Relaxed structures: P42/mnm CrO2(100) on Fm-3m Co2FeAl(100)

4 cells of CrO2(100) on 3 of Co2FeAl(100), with [001] along [001]; the film is strained by −3.2% and −3.9% in the plane and +3.9% along its normal. The learned potential PET-MAD placed the film on the substrate, for up to three pairs of terminations. DFT then relaxed up to 6 Å on each side of the interface, with the rest of the substrate held and the rest of the film rigid, and the same atoms of each slab alone.

The interface (15 Al, 30 Co, 24 Cr, 15 Fe and 48 O atoms), relaxed in r2SCAN+rVV10:
132
Lattice="3.9907 3.9907 0 -7.9814 3.9907 0 0 0 40.96" pbc="T T F"
Co -3.991 1.995 6.682
Co 0 1.995 6.682
Co -5.986 3.991 6.682
Co -1.995 3.991 6.682
Co 1.995 3.991 6.682
Co -3.991 5.986 6.682
Fe 0 0 8.093
Al -1.995 1.995 8.093
Al 1.995 1.995 8.093
Fe -3.991 3.991 8.093
Fe 0 3.991 8.093
Al -1.995 5.986 8.093
Co -3.991 1.995 9.504
Co 0 1.995 9.504
Co -5.986 3.991 9.504
Co -1.995 3.991 9.504
Co 1.995 3.991 9.504
Co -3.991 5.986 9.504
Al 0 0 10.915
Fe -1.995 1.995 10.915
Fe 1.995 1.995 10.915
Al -3.991 3.991 10.915
Al 0 3.991 10.915
Fe -1.995 5.986 10.915
Co -3.991 1.995 12.326
Co 0 1.995 12.326
Co -5.986 3.991 12.326
Co -1.995 3.991 12.326
Co 1.995 3.991 12.326
Co -3.991 5.986 12.326
Fe 0 0 13.737
Al -1.995 1.995 13.737
Al 1.995 1.995 13.737
Fe -3.991 3.991 13.737
Fe 0 3.991 13.737
Al -1.995 5.986 13.737
Co -3.996 2.002 15.14
Co -2.002 3.996 15.141
Co 0.009 1.98 15.158
Co -5.998 3.998 15.162
Co 2.011 3.981 15.16
Co -3.998 5.998 15.16
Fe -1.996 1.996 16.52
Al -4.016 4.016 16.54
Al 0.011 3.979 16.516
Fe -2.01 6 16.543
Fe -5.979 5.979 16.587
Al -3.981 7.971 16.603
Co -1.998 4.003 17.907
Co -0.013 5.988 17.907
Co -0.023 2.022 18.014
Co 1.968 4.013 18.014
Co -5.96 3.965 18.094
Co -3.965 5.96 18.095
Fe -3.895 3.894 19.346
Fe -0.082 4.073 19.298
Fe -0.025 0.026 19.357
Al -2.03 2.03 19.381
Al 1.956 2.034 19.426
Al -1.925 5.917 19.516
O -2.838 2.837 20.819
O -1.066 5.058 20.898
O -0.168 0.169 21.184
O 1.832 2.159 21.152
Cr -1.589 3.574 22.23
Cr 0.418 5.579 22.231
Cr -6.619 4.625 22.273
Cr -4.624 6.619 22.273
O -4.849 4.847 22.821
O -2.87 6.863 22.849
O -1.874 1.876 22.901
O 0.109 3.88 22.854
O 0.575 1.425 23.635
O -4.417 2.417 23.564
O 2.567 3.414 23.636
O -2.416 4.416 23.563
Cr -1.082 1.082 24.513
Cr 0.911 3.08 24.501
Cr -4.063 4.063 24.467
Cr -2.079 6.07 24.454
O -5.732 3.742 25.244
O -3.742 5.734 25.244
O -0.749 2.747 25.278
O 1.242 4.742 25.279
O -0.23 0.231 25.904
O 1.76 2.231 25.905
O -3.229 3.229 25.891
O -1.235 5.227 25.889
Cr -1.603 3.6 26.758
Cr -6.583 4.589 26.758
Cr 0.39 5.593 26.76
Cr -4.59 6.584 26.758
O -1.983 1.983 27.638
O 0.012 3.978 27.638
O -4.976 4.976 27.638
O -2.981 6.971 27.638
O 0.511 1.484 28.12
O -4.477 2.482 28.12
O 2.506 3.479 28.12
O -2.482 4.477 28.12
Cr -1.077 1.077 29.024
Cr 0.918 3.072 29.024
Cr -4.07 4.07 29.024
Cr -2.075 6.065 29.024
O -0.67 2.665 29.928
O -5.659 3.663 29.928
O 1.325 4.661 29.928
O -3.663 5.658 29.928
O -0.172 0.171 30.409
O 1.824 2.167 30.409
O -3.165 3.164 30.409
O -1.169 5.16 30.409
Cr -1.576 3.571 31.313
Cr -6.564 4.569 31.313
Cr 0.419 5.566 31.313
Cr -4.569 6.564 31.313
O -1.983 1.983 32.217
O 0.012 3.978 32.217
O -4.976 4.976 32.217
O -2.981 6.971 32.217
O 0.511 1.484 32.699
O -4.477 2.482 32.699
O 2.506 3.479 32.699
O -2.482 4.477 32.699
Cr -1.077 1.077 33.602
Cr 0.918 3.072 33.602
Cr -4.07 4.07 33.602
Cr -2.075 6.065 33.602
O -0.67 2.665 34.506
O -5.659 3.663 34.506
O 1.325 4.661 34.506
O -3.663 5.658 34.506

The strained slab of P42/mnm CrO2(100) alone (24 Cr and 48 O atoms), relaxed in r2SCAN+rVV10:
72
Lattice="3.9907 3.9907 0 -7.9814 3.9907 0 0 0 26.88" pbc="T T F"
O -0.29 0.291 6.847
O 1.7 2.281 6.847
O -3.285 3.283 6.847
O -1.291 5.276 6.847
Cr -1.888 3.88 7.794
Cr -6.879 4.88 7.789
Cr 0.114 5.869 7.8
Cr -4.872 6.864 7.805
O -2.081 2.08 8.454
O -0.088 4.073 8.454
O -5.076 5.07 8.454
O -3.078 7.069 8.454
O 0.362 1.629 9.193
O -4.626 2.627 9.194
O 2.357 3.625 9.195
O -2.632 4.623 9.193
Cr -1.337 1.333 10.034
Cr 0.659 3.328 10.034
Cr -4.33 4.326 10.034
Cr -2.334 6.322 10.034
O -0.991 2.983 10.825
O -5.98 3.981 10.826
O 1.003 4.979 10.825
O -3.985 5.976 10.825
O -0.487 0.484 11.466
O 1.508 2.479 11.466
O -3.48 3.477 11.466
O -1.485 5.472 11.466
Cr -1.85 3.842 12.318
Cr -6.837 4.838 12.317
Cr 0.147 5.836 12.315
Cr -4.842 6.834 12.317
O -2.231 2.228 13.199
O -0.235 4.223 13.199
O -5.224 5.221 13.199
O -3.228 7.216 13.199
O 0.264 1.729 13.681
O -4.725 2.726 13.681
O 2.259 3.724 13.681
O -2.73 4.722 13.681
Cr -1.325 1.322 14.585
Cr 0.67 3.317 14.585
Cr -4.318 4.315 14.585
Cr -2.323 6.31 14.585
O -0.918 2.91 15.488
O -5.906 3.908 15.488
O 1.077 4.906 15.488
O -3.911 5.903 15.488
O -0.419 0.416 15.97
O 1.576 2.411 15.97
O -3.412 3.409 15.97
O -1.417 5.404 15.97
Cr -1.824 3.816 16.874
Cr -6.812 4.814 16.874
Cr 0.172 5.811 16.874
Cr -4.817 6.809 16.874
O -2.231 2.228 17.777
O -0.235 4.223 17.777
O -5.224 5.221 17.777
O -3.228 7.216 17.777
O 0.264 1.729 18.259
O -4.725 2.726 18.259
O 2.259 3.724 18.259
O -2.73 4.722 18.259
Cr -1.325 1.322 19.163
Cr 0.67 3.317 19.163
Cr -4.318 4.315 19.163
Cr -2.323 6.31 19.163
O -0.918 2.91 20.067
O -5.906 3.908 20.067
O 1.077 4.906 20.067
O -3.911 5.903 20.067

The interface (15 Al, 30 Co, 24 Cr, 15 Fe and 48 O atoms), relaxed in r2SCAN+rVV10:
132
Lattice="3.9907 3.9907 0 -7.9814 3.9907 0 0 0 40.96" pbc="T T F"
Al 0 0 6.655
Fe -1.995 1.995 6.655
Fe 1.995 1.995 6.655
Al -3.991 3.991 6.655
Al 0 3.991 6.655
Fe -1.995 5.986 6.655
Co -3.991 1.995 8.066
Co 0 1.995 8.066
Co -5.986 3.991 8.066
Co -1.995 3.991 8.066
Co 1.995 3.991 8.066
Co -3.991 5.986 8.066
Fe 0 0 9.477
Al -1.995 1.995 9.477
Al 1.995 1.995 9.477
Fe -3.991 3.991 9.477
Fe 0 3.991 9.477
Al -1.995 5.986 9.477
Co -3.991 1.995 10.888
Co 0 1.995 10.888
Co -5.986 3.991 10.888
Co -1.995 3.991 10.888
Co 1.995 3.991 10.888
Co -3.991 5.986 10.888
Al 0 0 12.299
Fe -1.995 1.995 12.299
Fe 1.995 1.995 12.299
Al -3.991 3.991 12.299
Al 0 3.991 12.299
Fe -1.995 5.986 12.299
Co -3.991 1.995 13.71
Co 0 1.995 13.71
Co -5.986 3.991 13.71
Co -1.995 3.991 13.71
Co 1.995 3.991 13.71
Co -3.991 5.986 13.71
Fe -0.002 0.002 15.111
Al -1.999 1.999 15.116
Fe -3.988 3.988 15.118
Fe -0.007 3.998 15.119
Al -5.984 5.983 15.108
Al -1.99 5.98 15.116
Co -3.991 2.004 16.546
Co 0.002 2.007 16.527
Co -5.982 3.987 16.54
Co -2.005 3.99 16.547
Co 1.983 3.988 16.528
Co -3.988 5.982 16.537
Al -0.017 0.015 17.869
Fe -1.977 1.977 17.945
Fe 1.983 2.008 17.904
Al -4.024 4.024 17.947
Al -0.026 4.016 17.941
Fe -1.999 5.989 17.959
Co -3.893 2.038 19.341
Co -2.038 3.893 19.341
Co 0.051 2.057 19.417
Co 1.934 3.939 19.415
Co -6.133 4.008 19.44
Co -4.007 6.13 19.436
O 0.934 1.074 20.79
O 2.919 3.053 20.788
O -4.463 2.465 20.995
O -2.466 4.46 20.995
Cr -2.85 2.846 22.045
Cr -0.859 4.846 22.043
Cr -5.722 5.72 22.111
Cr -3.726 7.714 22.103
O -1.081 3.074 22.603
O 0.913 5.067 22.602
O -6.059 4.059 22.813
O -4.063 6.055 22.814
O -0.63 0.625 23.353
O 1.367 2.619 23.355
O -3.589 3.584 23.483
O -1.599 5.585 23.478
Cr -0.282 2.273 24.253
Cr 1.713 4.268 24.254
Cr -5.24 3.24 24.363
Cr -3.244 5.235 24.363
O -1.935 1.93 25.056
O 0.063 3.923 25.06
O -4.905 4.9 25.137
O -2.914 6.9 25.134
O 0.575 1.416 25.693
O -4.395 2.398 25.744
O 2.57 3.412 25.693
O -2.403 4.39 25.744
Cr -2.77 2.765 26.593
Cr -0.775 4.761 26.591
Cr -5.784 5.778 26.576
Cr -3.79 7.775 26.578
O -1.169 3.158 27.464
O -6.157 4.156 27.464
O 0.827 5.154 27.464
O -4.162 6.151 27.464
O -0.67 0.664 27.946
O 1.326 2.659 27.946
O -3.663 3.657 27.946
O -1.667 5.652 27.946
Cr -0.263 2.252 28.85
Cr -5.251 3.25 28.85
Cr 1.732 4.248 28.85
Cr -3.256 5.245 28.85
O -1.851 1.846 29.754
O 0.144 3.841 29.754
O -4.844 4.839 29.754
O -2.849 6.834 29.754
O 0.643 1.347 30.235
O -4.345 2.344 30.235
O 2.638 3.342 30.235
O -2.35 4.34 30.235
Cr -2.757 2.751 31.139
Cr -0.762 4.747 31.139
Cr -5.75 5.744 31.139
Cr -3.755 7.74 31.139
O -1.169 3.158 32.043
O -6.157 4.156 32.043
O 0.827 5.154 32.043
O -4.162 6.151 32.043
O -0.67 0.664 32.525
O 1.326 2.659 32.525
O -3.663 3.657 32.525
O -1.667 5.652 32.525
Cr -0.263 2.252 33.428
Cr -5.251 3.25 33.428
Cr 1.732 4.248 33.428
Cr -3.256 5.245 33.428
O -1.851 1.846 34.332
O 0.144 3.841 34.332
O -4.844 4.839 34.332
O -2.849 6.834 34.332
